Relaxed structures: K2Li2ZrTe4

In K2Li2ZrTe4, one Zr atom in 4 was replaced by Y, Sb or Hf. All runs used one cell of 36 atoms, in which the atoms and the lattice relaxed.

K2Li2ZrTe4 (C2), relaxed in r2SCAN:
{"group": "C2", "cell": {"a": 6.58, "b": 14.545, "c": 6.567, "beta": 90.01}, "sites": [["K", "4c", 0.25, 0.25, 0.2489], ["Li", "2a", 0, 0, 0], ["Li", "2b", 0, 0.5, 0.5], ["Te", "4c", 0.2407, 0.392, 0.7589], ["Te", "4c", 0.2408, 0.608, 0.2412], ["Zr", "2a", 0, 0.5, 0]]}

K2Li2ZrTe4 (started in C2), relaxed in PBEsol:
{"group": "C222", "cell": {"a": 6.485, "b": 14.182, "c": 6.476}, "sites": [["K", "4k", 0.25, 0.25, 0.2492], ["Li", "2a", 0, 0, 0], ["Li", "2c", 0, 0.5, 0.5], ["Te", "8l", 0.2435, 0.3902, 0.7566], ["Zr", "2b", 0, 0.5, 0]]}

K2Li2ZrTe4 (started in C2), relaxed in HSE06:
{"group": "C222", "cell": {"a": 6.592, "b": 14.54, "c": 6.581}, "sites": [["K", "4k", 0.25, 0.25, 0.754], ["Li", "2b", 0, 0.5, 0], ["Li", "2d", 0, 0, 0.5], ["Te", "8l", 0.2396, 0.1073, 0.2401], ["Zr", "2a", 0, 0, 0]]}

Y substituting for Zr in K2Li2ZrTe4 (C2), 1 in 4, spin-polarized, relaxed in r2SCAN:
36
Lattice="3.3097 7.2217 -6.5888 3.3097 -7.2217 -6.5888 -13.2212 0 0.0089" pbc="T T T"
Li -6.603 0.005 -13.148
Te 1.728 -1.548 -11.584
Te 4.891 1.572 -11.571
Te -4.978 -1.641 -11.49
Te -1.593 1.624 -11.474
Li -3.294 -0.017 -9.884
Li 3.295 0.018 -9.872
K 1.72 -3.66 -8.258
K -4.995 -3.58 -8.279
K -1.703 3.633 -8.29
Te -8.336 -1.557 -8.168
Te -1.695 -1.566 -8.17
Te -4.926 1.512 -8.196
K -8.225 3.617 -8.203
Te 1.738 1.589 -8.147
Y -6.606 -7.215 -6.582
Zr 0.004 -7.212 -6.587
Zr -9.91 -0.002 -6.563
Li -6.606 -0.028 -6.582
Zr -3.302 -0.002 -6.601
Li 0.004 0.017 -6.587
Te -4.876 -1.557 -4.996
Te 1.704 -1.566 -5.003
Te -8.287 1.512 -4.968
Te -1.729 1.589 -5.026
K -4.987 3.617 -4.961
K -1.711 -3.66 -4.915
K -8.217 -3.58 -4.885
K 1.711 3.633 -4.883
Li -9.919 -0.017 -3.28
Li -3.286 0.018 -3.302
Te -8.234 -1.641 -1.674
Te -11.619 1.624 -1.691
Te -1.719 -1.548 -1.589
Te -4.882 1.572 -1.602
Li -6.609 0.005 -0.016

Y substituting for Zr in K2Li2ZrTe4 (C2), 1 in 4, spin-polarized, relaxed in PBEsol:
36
Lattice="3.2655 7.0164 -6.5032 3.2655 -7.0164 -6.5032 -13.0416 0 0.0102" pbc="T T T"
Li -6.514 0.004 -12.984
Te 1.688 -1.538 -11.42
Te 4.847 1.55 -11.407
Te -4.925 -1.613 -11.323
Te -1.55 1.601 -11.309
Li -3.236 -0.016 -9.75
Li 3.247 0.018 -9.746
K -4.926 -3.485 -8.158
K 1.683 -3.547 -8.156
K -1.667 3.526 -8.18
Te -1.657 -1.558 -8.07
Te -8.202 -1.534 -8.082
Te -4.869 1.5 -8.105
Te 1.692 1.571 -8.059
K -8.114 3.517 -8.103
Y -6.516 -7.003 -6.496
Zr 0.005 -7.011 -6.501
Zr -9.775 -0.002 -6.481
Li -6.516 -0.02 -6.496
Zr -3.256 -0.002 -6.51
Li 0.005 0.013 -6.501
Te 1.667 -1.558 -4.931
Te -4.829 -1.534 -4.909
Te -8.163 1.5 -4.886
Te -1.682 1.571 -4.942
K -4.917 3.517 -4.888
K -8.106 -3.485 -4.833
K -1.672 -3.547 -4.845
K 1.677 3.526 -4.821
Li -3.237 0.018 -3.256
Li -9.796 -0.016 -3.241
Te -8.107 -1.613 -1.668
Te -11.482 1.601 -1.683
Te -1.677 -1.538 -1.581
Te -4.837 1.55 -1.594
Li -6.518 0.004 -0.008

Y substituting for Zr in K2Li2ZrTe4 (C2), 1 in 4, spin-polarized, relaxed in HSE06:
36
Lattice="3.314 7.2094 -6.6007 3.314 -7.2094 -6.6007 -13.2481 0 0.0039" pbc="T T T"
Li -6.627 0.009 -13.168
Te 1.729 -1.527 -11.613
Te 4.887 1.569 -11.601
Te -4.996 -1.635 -11.515
Te -1.625 1.618 -11.507
Li -3.324 -0.012 -9.901
Li 3.307 0.011 -9.891
K 1.719 -3.668 -8.255
K -5.003 -3.569 -8.301
K -1.707 3.635 -8.287
Te -8.371 -1.573 -8.169
Te -1.697 -1.525 -8.201
Te -4.947 1.492 -8.203
Te 1.763 1.583 -8.15
K -8.247 3.606 -8.213
Zr 0.002 -7.194 -6.6
Li -6.622 -0.055 -6.598
Zr -9.932 -0.006 -6.575
Zr -3.312 -0.006 -6.62
Li 0.002 0.036 -6.6
Y -6.622 7.199 -6.598
Te -4.873 -1.573 -5.026
Te 1.701 -1.525 -4.998
Te -8.297 1.492 -4.992
Te -1.76 1.583 -5.049
K -4.997 3.606 -4.982
K -1.715 -3.668 -4.944
K -8.241 -3.569 -4.895
K 1.71 3.635 -4.912
Li -9.92 -0.012 -3.295
Li -3.303 0.011 -3.308
Te -8.248 -1.635 -1.68
Te -11.62 1.618 -1.688
Te -1.725 -1.527 -1.586
Te -4.884 1.569 -1.598
Li -6.617 0.009 -0.027

Sb substituting for Zr in K2Li2ZrTe4 (C2), 1 in 4, spin-polarized, relaxed in r2SCAN:
36
Lattice="3.2877 7.3138 -6.5625 3.2877 -7.3138 -6.5625 -13.1529 0 -0.0011" pbc="T T T"
Li -6.56 -0.001 -13.124
Te -4.904 -1.683 -11.515
Te 1.701 -1.562 -11.544
Te 4.878 1.584 -11.548
Te -1.678 1.662 -11.514
Li -3.281 -0.019 -9.867
Li 3.28 0.02 -9.848
K 1.577 -3.61 -8.192
Te -8.301 -1.571 -8.161
Te -4.866 1.55 -8.166
K -8.187 3.625 -8.172
K -4.921 -3.675 -8.13
Te -1.697 -1.575 -8.144
Te 1.708 1.595 -8.138
K -1.619 3.659 -8.145
Zr -0.001 -7.302 -6.563
Li -6.577 -0.016 -6.563
Zr -3.283 0 -6.565
Li -0.001 0.015 -6.563
Zr 3.282 0 -6.561
Sb -6.577 7.303 -6.563
K -8.233 -3.675 -4.997
Te -4.853 -1.571 -4.965
Te 1.696 -1.575 -4.982
Te -8.288 1.55 -4.961
Te -1.709 1.595 -4.987
K -4.967 3.625 -4.955
K 1.618 3.659 -4.981
K -1.578 -3.61 -4.933
Li -9.873 -0.019 -3.259
Li -3.282 0.02 -3.278
Te -8.25 -1.683 -1.611
Te -1.703 -1.562 -1.582
Te -4.879 1.584 -1.578
Te -11.476 1.662 -1.612
Li -6.594 -0.001 -0.003

Sb substituting for Zr in K2Li2ZrTe4 (C2), 1 in 4, spin-polarized, relaxed in PBEsol:
36
Lattice="3.2416 7.1289 -6.4666 3.2416 -7.1289 -6.4666 -12.9667 0 -0.0001" pbc="T T T"
Li -6.458 -0.001 -12.926
Te 1.654 -1.546 -11.361
Te 4.829 1.565 -11.362
Te -4.839 -1.704 -11.342
Te -1.638 1.681 -11.338
Li -3.222 -0.025 -9.733
Li 3.224 0.025 -9.705
K 1.558 -3.526 -8.077
Te -8.17 -1.55 -8.065
Te -4.805 1.532 -8.074
K -8.075 3.523 -8.06
K -4.856 -3.565 -8.019
Te -1.654 -1.565 -8.039
Te 1.663 1.584 -8.032
K -1.589 3.569 -8.032
Zr 0 -7.12 -6.467
Li -6.483 -0.011 -6.467
Zr -3.232 0.001 -6.47
Li 0 0.012 -6.467
Zr 3.232 0.001 -6.464
Sb -6.483 7.123 -6.467
K -8.111 -3.565 -4.915
K -1.558 -3.526 -4.856
Te -4.796 -1.55 -4.869
Te 1.654 -1.565 -4.894
Te -8.162 1.532 -4.86
Te -1.663 1.584 -4.901
K -4.892 3.523 -4.874
K 1.589 3.569 -4.901
Li -9.744 -0.025 -3.2
Li -3.224 0.025 -3.228
Te -8.128 -1.704 -1.592
Te -1.654 -1.546 -1.573
Te -4.829 1.565 -1.571
Te -11.328 1.681 -1.596
Li -6.509 -0.001 -0.007

Sb substituting for Zr in K2Li2ZrTe4 (C2), 1 in 4, spin-polarized, relaxed in HSE06:
36
Lattice="3.2957 7.3113 -6.5887 3.2957 -7.3113 -6.5887 -13.1858 0 -0.0016" pbc="T T T"
Te -4.908 -1.656 -11.566
Te 1.716 -1.55 -11.597
Te -1.691 1.634 -11.564
Te 4.881 1.572 -11.602
Li -3.291 -0.017 -9.891
Li 3.29 0.019 -9.889
K 1.576 -3.604 -8.205
Te -8.329 -1.559 -8.189
Te -1.71 -1.562 -8.164
Te -4.871 1.539 -8.182
Te 1.719 1.58 -8.168
K -8.203 3.618 -8.182
K -1.626 3.658 -8.151
K -4.932 -3.671 -8.135
Zr -0.001 -7.299 -6.589
Li -6.594 -0.02 -6.59
Zr -3.291 0 -6.586
Li -0.001 0.017 -6.589
Zr 3.29 0 -6.593
Li -9.882 7.311 -6.589
Sb -6.594 7.3 -6.59
K -8.256 -3.671 -5.045
K -1.578 -3.604 -4.973
Te -4.859 -1.559 -4.991
Te 1.708 -1.562 -5.015
Te -8.316 1.539 -4.998
Te -1.721 1.58 -5.01
K -4.985 3.618 -4.998
K 1.625 3.658 -5.027
Li -9.896 -0.017 -3.288
Li -3.292 0.019 -3.289
Te -8.279 -1.656 -1.614
Te -1.717 -1.55 -1.581
Te -11.496 1.634 -1.616
Te -4.882 1.572 -1.576
Li -6.601 0 -0.002

Hf substituting for Zr in K2Li2ZrTe4 (C2), 1 in 4, relaxed in r2SCAN:
36
Lattice="3.2879 7.2734 -6.5638 3.2879 -7.2734 -6.5638 -13.1525 0 -0.0005" pbc="T T T"
Te -4.859 -1.565 -11.56
Te -1.72 1.565 -11.559
Te 1.704 -1.571 -11.545
Te 4.872 1.572 -11.546
Li -3.289 -0.001 -9.853
Li 3.289 0.001 -9.845
K -4.931 -3.647 -8.192
K 1.64 -3.635 -8.194
K -8.22 3.644 -8.193
K -1.646 3.638 -8.194
Te -8.282 -1.573 -8.146
Te -1.704 -1.571 -8.149
Te -4.871 1.572 -8.149
Te 1.705 1.573 -8.146
Li -6.577 0 -6.564
Zr -3.288 0 -6.566
Li 0 0 -6.564
Zr 3.288 0 -6.562
Te -4.871 -1.573 -4.982
Te 1.704 -1.571 -4.979
Te -8.282 1.572 -4.98
Te -1.705 1.573 -4.982
K -8.223 -3.647 -4.937
K -1.64 -3.635 -4.934
K -4.933 3.644 -4.935
K 1.645 3.638 -4.934
Li -9.864 -0.001 -3.276
Li -3.289 0.001 -3.283
Te -8.294 -1.565 -1.568
Te -1.704 -1.571 -1.583
Te -11.433 1.565 -1.569
Te -4.873 1.572 -1.582
Li -13.146 0 -0.001
Hf -9.864 -0.001 0
Li -6.582 0 0.001
Zr -3.288 0 0

Hf substituting for Zr in K2Li2ZrTe4 (C2), 1 in 4, relaxed in PBEsol:
36
Lattice="3.2407 7.0926 -6.4734 3.2407 -7.0926 -6.4734 -12.9663 0 -0.0018" pbc="T T T"
Te -4.81 -1.552 -11.385
Te 1.661 -1.558 -11.371
Te -1.677 1.554 -11.385
Te 4.819 1.557 -11.372
Li -3.243 0 -9.716
Li 3.24 0 -9.71
K -4.863 -3.552 -8.085
K 1.617 -3.546 -8.086
Te -8.147 -1.558 -8.051
Te -1.664 -1.558 -8.051
Te -4.82 1.558 -8.051
K -1.624 3.547 -8.085
K -8.104 3.551 -8.087
Te 1.662 1.558 -8.049
Li -6.484 0.001 -6.475
Zr -3.242 0 -6.475
Li -0.001 -0.001 -6.474
Zr 3.24 0 -6.473
K -8.105 -3.552 -4.864
K -1.619 -3.546 -4.862
Te -4.821 -1.558 -4.899
Te 1.662 -1.558 -4.896
Te -8.148 1.558 -4.898
Te -1.664 1.558 -4.899
K 1.622 3.547 -4.863
K -4.864 3.551 -4.862
Li -9.725 0 -3.233
Li -3.242 0 -3.238
Te -8.158 -1.552 -1.565
Te -1.663 -1.558 -1.577
Te -11.291 1.554 -1.565
Te -4.821 1.557 -1.576
Li -12.961 0 -0.003
Hf -9.725 0 -0.001
Li -6.488 0 0
Zr -3.242 0 0

Hf substituting for Zr in K2Li2ZrTe4 (C2), 1 in 4, relaxed in HSE06:
36
Lattice="3.2926 7.2735 -6.579 3.2926 -7.2735 -6.579 -13.1781 0 -0.0039" pbc="T T T"
Te -4.87 -1.558 -11.59
Te 1.712 -1.56 -11.578
Te -1.729 1.557 -11.589
Te 4.871 1.561 -11.58
Li -3.298 -0.001 -9.876
Li 3.293 0 -9.869
K -4.941 -3.645 -8.193
K 1.638 -3.632 -8.195
Te -8.308 -1.562 -8.163
Te -1.717 -1.56 -8.162
Te -4.876 1.56 -8.162
Te 1.715 1.562 -8.158
K -8.237 3.64 -8.198
K -1.654 3.638 -8.193
Li -6.591 -0.002 -6.582
Zr -3.297 0 -6.582
Li -0.002 0.001 -6.58
Zr 3.293 0 -6.578
Li -3.301 7.273 -6.579
K -8.241 -3.645 -4.971
K -1.642 -3.632 -4.965
Te -4.874 -1.562 -5.001
Te 1.713 -1.56 -4.998
Te -8.306 1.56 -5.002
Te -1.719 1.562 -5.002
K -4.945 3.64 -4.966
K 1.65 3.638 -4.967
Li -9.884 -0.001 -3.288
Li -3.297 0 -3.291
Te -8.312 -1.558 -1.574
Te -1.716 -1.56 -1.582
Te -11.453 1.557 -1.574
Te -4.875 1.561 -1.58
Li -13.174 -0.001 -0.006
Hf -9.884 -0.001 -0.003
Zr -3.295 0.001 -0.001
